Relaxed crystal structures

Cs7O2I3 (Cmmm), relaxed in r2SCAN+rVV10:
{"group": "Cmmm", "cell": {"a": 5.892, "b": 28.568, "c": 5.757}, "sites": [["Cs", "2a", 0, 0, 0], ["Cs", "4i", 0, 0.1981, 0], ["Cs", "4i", 0, 0.4012, 0], ["Cs", "4j", 0, 0.0988, 0.5], ["O", "4i", 0, 0.1038, 0], ["I", "2c", 0.5, 0, 0.5], ["I", "4j", 0, 0.3096, 0.5]]}

Cs3H2I (P-3m1), relaxed in r2SCAN+rVV10:
{"group": "P-3m1", "cell": {"a": 4.789, "c": 11.729}, "sites": [["Cs", "1a", 0, 0, 0], ["Cs", "2d", "2/3", "1/3", 0.2835], ["H", "2d", "1/3", "2/3", 0.1416], ["I", "1b", 0, 0, 0.5]]}

Cs2AuH2I (P4/mmm), relaxed in r2SCAN+rVV10:
{"group": "P4/mmm", "cell": {"a": 4.3, "c": 9.936}, "sites": [["Cs", "2h", 0.5, 0.5, 0.2438], ["Au", "1b", 0, 0, 0.5], ["H", "2g", 0, 0, 0.3352], ["I", "1a", 0, 0, 0]]}

Cs3TlI4 (Im-3m), relaxed in r2SCAN+rVV10:
{"group": "Im-3m", "cell": {"a": 8.917}, "sites": [["Tl", "2a", 0, 0, 0], ["Cs", "6b", 0, 0.5, 0.5], ["I", "8c", 0.25, 0.25, 0.25]]}

Cs2BiTe2I (P-3m1), relaxed in r2SCAN+rVV10:
{"group": "P-3m1", "cell": {"a": 4.696, "c": 13.905}, "sites": [["Bi", "1a", 0, 0, 0], ["Cs", "2d", "2/3", "1/3", 0.3145], ["Te", "2d", "1/3", "2/3", 0.1215], ["I", "1b", 0, 0, 0.5]]}

Cs2TlIBr2 (P-3m1), relaxed in r2SCAN:
{"group": "P-3m1", "cell": {"a": 5.14, "c": 12.43}, "sites": [["Tl", "1a", 0, 0, 0], ["Cs", "2d", "2/3", "1/3", 0.3049], ["Br", "2d", "1/3", "2/3", 0.1361], ["I", "1b", 0, 0, 0.5]]}

Cs2InSe2I (I-4m2), relaxed in r2SCAN+rVV10:
{"group": "I-4m2", "cell": {"a": 4.242, "c": 24.422}, "sites": [["In", "2a", 0, 0, 0], ["Se", "4f", 0, 0.5, 0.0637], ["Cs", "4f", 0, 0.5, 0.8478], ["I", "2c", 0, 0.5, 0.25]]}

Cs2AlTe2I (I-4m2), relaxed in r2SCAN:
{"group": "I-4m2", "cell": {"a": 4.365, "c": 25.391}, "sites": [["Al", "2a", 0, 0, 0], ["Te", "4f", 0, 0.5, 0.0608], ["Cs", "4f", 0, 0.5, 0.8437], ["I", "2c", 0, 0.5, 0.25]]}

Cs3CuZnTe2I2 (I-4m2), relaxed in r2SCAN:
{"group": "I-4m2", "cell": {"a": 4.452, "c": 34.39}, "sites": [["Zn", "2a", 0, 0, 0], ["Cu", "2b", 0, 0, 0.5], ["Te", "4f", 0, 0.5, 0.0448], ["Cs", "4f", 0, 0.5, 0.8869], ["I", "4f", 0, 0.5, 0.1816], ["Cs", "2d", 0, 0.5, 0.75]]}

Cs3LiZnSe2I2 (I-4m2), relaxed in r2SCAN:
{"group": "I-4m2", "cell": {"a": 4.371, "c": 33.298}, "sites": [["Zn", "2a", 0, 0, 0], ["Li", "2b", 0, 0, 0.5], ["Se", "4f", 0, 0.5, 0.04], ["Cs", "4f", 0, 0.5, 0.8932], ["I", "4f", 0, 0.5, 0.1785], ["Cs", "2d", 0, 0.5, 0.75]]}

Cs3AgMgSe2I2 (I-4m2), relaxed in r2SCAN:
{"group": "I-4m2", "cell": {"a": 4.462, "c": 33.525}, "sites": [["Mg", "2a", 0, 0, 0], ["Ag", "2b", 0, 0, 0.5], ["Se", "4f", 0, 0.5, 0.0448], ["Cs", "4f", 0, 0.5, 0.8904], ["I", "4f", 0, 0.5, 0.1799], ["Cs", "2d", 0, 0.5, 0.75]]}

Cs3LiMgSe2I2 (I-4m2), relaxed in r2SCAN+rVV10:
{"group": "I-4m2", "cell": {"a": 4.416, "c": 32.823}, "sites": [["Mg", "2a", 0, 0, 0], ["Li", "2b", 0, 0, 0.5], ["Se", "4f", 0, 0.5, 0.0417], ["Cs", "4f", 0, 0.5, 0.8912], ["I", "4f", 0, 0.5, 0.1794], ["Cs", "2d", 0, 0.5, 0.75]]}

Cs3NaMgSe2I2 (I-4m2), relaxed in r2SCAN+rVV10:
{"group": "I-4m2", "cell": {"a": 4.529, "c": 32.763}, "sites": [["Mg", "2a", 0, 0, 0], ["Na", "2b", 0, 0, 0.5], ["Se", "4f", 0, 0.5, 0.0447], ["Cs", "4f", 0, 0.5, 0.8889], ["I", "4f", 0, 0.5, 0.1805], ["Cs", "2d", 0, 0.5, 0.75]]}
